Relaxed surfaces of Ga9Ti24C18Ta6O6Cs (P-62m)

Miller indices refer to the conventional cell with roughly a = 5.3 Å, c = 34.6 Å. A slab's termination, or an adsorbate's site, needn't be the most stable one. Unless it was free, the lattice is the bulk crystal's, which may come from another functional.

A (11-22) slab (72 C, 4 Cs, 36 Ga, 24 O, 24 Ta and 96 Ti atoms), relaxed in r2SCAN with the first 155 atoms held:
256
Lattice="9.2323 0 0 0 35.0475 0 0 0 31.4455" pbc="T T F"
Ti 1.539 0.925 12.527
Ti 4.616 0.924 12.527
Ti 7.694 0.925 12.527
Ga 1.538 24.472 12.556
Ga 4.616 24.472 12.554
Ga 7.695 24.472 12.556
C 0 30.483 12.581
C 3.077 30.483 12.581
C 6.155 30.483 12.581
O 1.524 13.633 12.676
O 4.616 13.629 12.702
O 7.708 13.633 12.676
C 0 21.129 12.94
C 3.077 21.093 12.934
C 6.155 21.093 12.934
C 1.539 4.659 13.102
C 4.616 4.66 13.102
C 7.694 4.659 13.102
Ta 1.539 29.018 13.255
Ta 4.616 29.018 13.255
Ta 7.694 29.018 13.255
Ti 0 12.534 13.439
Ti 3.057 12.54 13.403
Ti 6.176 12.54 13.403
O 1.524 18.715 13.458
O 4.616 18.711 13.484
O 7.708 18.715 13.458
C 0 1.863 13.57
C 3.077 1.863 13.57
C 6.155 1.863 13.57
C 0 27.55 13.928
C 3.077 27.551 13.928
C 6.155 27.551 13.928
Ti 1.538 22.068 13.983
Ti 4.616 22.068 13.984
Ti 7.694 22.068 13.983
Ga 1.539 33.561 13.954
Ga 4.616 33.561 13.954
Ga 7.694 33.561 13.954
Ti 0 5.597 14.145
Ti 3.077 5.597 14.145
Ti 6.155 5.597 14.145
C 1.539 11.117 14.096
C 4.616 11.081 14.09
C 7.694 11.117 14.096
Ti 0 19.534 14.516
Ti 3.057 19.539 14.481
Ti 6.176 19.539 14.481
Ti 0 31.286 14.502
Ti 3.077 31.286 14.502
Ti 6.155 31.286 14.502
Ti 1.539 26.343 14.641
Ti 4.616 26.343 14.64
Ti 7.693 26.343 14.641
Ta 1.539 3.057 14.653
Ta 4.616 3.057 14.653
Ta 7.694 3.057 14.653
Ti 0 9.872 14.803
Ti 3.078 9.872 14.802
Ti 6.154 9.872 14.802
Cs 4.616 15.902 14.832
Ti 0 0.519 15.161
Ti 3.077 0.519 15.161
Ti 6.155 0.519 15.161
Ga 0 24.067 15.188
Ga 3.079 24.067 15.19
Ga 6.154 24.067 15.19
C 1.539 30.077 15.215
C 4.616 30.077 15.215
C 7.694 30.077 15.215
O 0 13.224 15.336
O 3.092 13.228 15.31
O 6.14 13.228 15.31
Ga 1.538 7.603 15.353
Ga 4.616 7.603 15.351
Ga 7.695 7.603 15.353
C 1.539 20.688 15.568
C 4.616 20.724 15.574
C 7.694 20.688 15.568
C 0 4.254 15.736
C 3.077 4.254 15.736
C 6.155 4.254 15.736
Ta 0 28.613 15.889
Ta 3.078 28.613 15.889
Ta 6.155 28.613 15.889
Ti 1.559 12.134 16.038
Ti 7.673 12.134 16.038
Ti 4.616 12.129 16.073
O 0 18.306 16.118
O 3.092 18.31 16.092
O 6.14 18.31 16.092
C 1.539 1.457 16.204
C 4.616 1.457 16.204
C 7.694 1.457 16.204
Ti 0 21.662 16.618
Ti 3.078 21.662 16.617
Ti 6.154 21.662 16.617
C 1.539 27.146 16.562
C 4.616 27.145 16.562
C 7.694 27.146 16.562
Ga 0 33.156 16.588
Ga 3.077 33.156 16.588
Ga 6.155 33.156 16.588
C 0 10.676 16.724
C 3.077 10.712 16.73
C 6.155 10.712 16.73
Ti 1.539 5.192 16.779
Ti 4.616 5.192 16.779
Ti 7.693 5.192 16.779
Ti 1.559 19.134 17.115
Ti 7.673 19.134 17.115
Ti 1.539 30.88 17.137
Ti 4.616 30.88 17.137
Ti 7.694 30.88 17.137
Ti 4.616 19.128 17.15
Ta 0 2.652 17.287
Ta 3.078 2.652 17.287
Ta 6.155 2.652 17.287
Ti 0 25.937 17.274
Ti 3.077 25.937 17.275
Ti 6.155 25.937 17.275
Ti 1.538 9.467 17.437
Ti 4.616 9.467 17.438
Ti 7.694 9.467 17.437
Cs 0 15.497 17.466
Ti 1.539 0.114 17.795
Ti 4.616 0.114 17.795
Ti 7.694 0.114 17.795
Ga 1.538 23.661 17.824
Ga 4.616 23.662 17.822
Ga 7.695 23.661 17.824
C 0 29.672 17.85
C 3.077 29.672 17.85
C 6.155 29.672 17.85
O 1.524 12.822 17.945
O 7.708 12.822 17.945
Ga 0 7.198 17.985
Ga 3.079 7.198 17.987
Ga 6.154 7.198 17.987
O 4.616 12.818 17.97
C 0 20.318 18.208
C 3.077 20.282 18.202
C 6.155 20.282 18.202
C 1.539 3.848 18.37
C 4.616 3.849 18.37
C 7.694 3.848 18.37
Ta 1.539 28.207 18.523
Ta 4.616 28.207 18.523
Ta 7.694 28.207 18.523
Ti 0 11.724 18.707
Ti 3.057 11.729 18.672
Ti 6.176 11.729 18.672
C 0 1.052 18.839
C 3.077 1.052 18.839
C 6.155 1.052 18.839
O 1.535 19.819 8.421
O 4.616 19.826 8.419
O 7.698 19.819 8.421
Ga 1.539 34.344 9.034
Ga 4.616 34.344 9.033
Ga 7.693 34.344 9.034
Ti 0 20.228 9.358
Ti 3.077 20.227 9.358
Ti 6.155 20.227 9.358
Ti 0 32.065 9.356
Ti 3.077 32.065 9.356
Ti 6.155 32.065 9.356
C 1.539 30.795 9.836
C 4.616 30.795 9.836
C 7.694 30.795 9.836
Ti 0 1.371 10.03
Ti 3.078 1.371 10.03
Ti 6.155 1.371 10.03
C 1.539 21.562 10.425
C 4.616 21.558 10.427
C 7.693 21.562 10.425
Ta 0 29.484 10.698
Ta 3.078 29.484 10.698
Ta 6.155 29.484 10.698
O 0 19.105 10.846
O 3.07 19.121 10.842
O 6.163 19.121 10.842
C 1.539 2.438 10.874
C 4.616 2.438 10.874
C 7.694 2.438 10.874
C 1.539 27.966 11.206
C 4.616 27.965 11.206
C 7.694 27.966 11.206
Ti 0 22.447 11.329
Ti 3.08 22.441 11.334
Ti 6.152 22.441 11.334
Ga 0 33.983 11.36
Ga 3.078 33.983 11.36
Ga 6.155 33.983 11.36
Cs 0 16.098 11.833
Ti 1.544 19.949 11.947
Ti 4.616 19.92 11.95
Ti 7.689 19.949 11.947
Ti 1.539 31.737 11.867
Ti 4.616 31.737 11.867
Ti 7.694 31.737 11.867
Ti 0 26.797 11.96
Ti 3.077 26.796 11.96
Ti 6.155 26.796 11.96
Ta 0 3.409 12.103
Ta 3.078 3.409 12.103
Ta 6.155 3.409 12.103
Ti 1.541 21.265 19.128
Ti 4.616 21.278 19.12
Ti 7.691 21.265 19.128
C 1.538 10.324 19.33
C 4.616 10.315 19.321
C 7.695 10.324 19.33
Ti 0 4.822 19.43
Ti 3.077 4.823 19.431
Ti 6.155 4.823 19.431
C 0 26.893 19.353
C 3.078 26.893 19.352
C 6.155 26.893 19.352
Ta 1.539 2.314 19.838
Ta 4.616 2.315 19.839
Ta 7.693 2.314 19.838
Ti 1.539 25.606 19.802
Ti 4.616 25.603 19.8
Ti 7.693 25.606 19.802
Ti 0 9.024 20.045
Ti 3.076 9.022 20.037
Ti 6.157 9.022 20.037
Cs 4.616 14.866 20.054
Ga 0 23.331 20.153
Ga 3.078 23.332 20.154
Ga 6.154 23.332 20.154
Ga 1.536 6.808 20.574
Ga 4.616 6.806 20.574
Ga 7.696 6.808 20.574
O 0 12.422 20.599
O 3.1 12.459 20.605
O 6.132 12.459 20.605
C 0 3.291 21.066
C 3.078 3.292 21.067
C 6.155 3.292 21.067
Ti 4.616 11.235 21.103
Ti 1.543 11.274 21.106
Ti 7.689 11.274 21.106
Ti 1.538 4.36 21.908
Ti 4.616 4.363 21.908
Ti 7.694 4.36 21.908
C 0 9.965 22.014
C 3.08 9.958 22.008
C 6.153 9.958 22.008
Ti 4.616 8.745 22.553
Ti 1.537 8.764 22.555
Ti 7.695 8.764 22.555
Ga 0 6.455 22.876
Ga 3.071 6.452 22.878
Ga 6.161 6.452 22.878
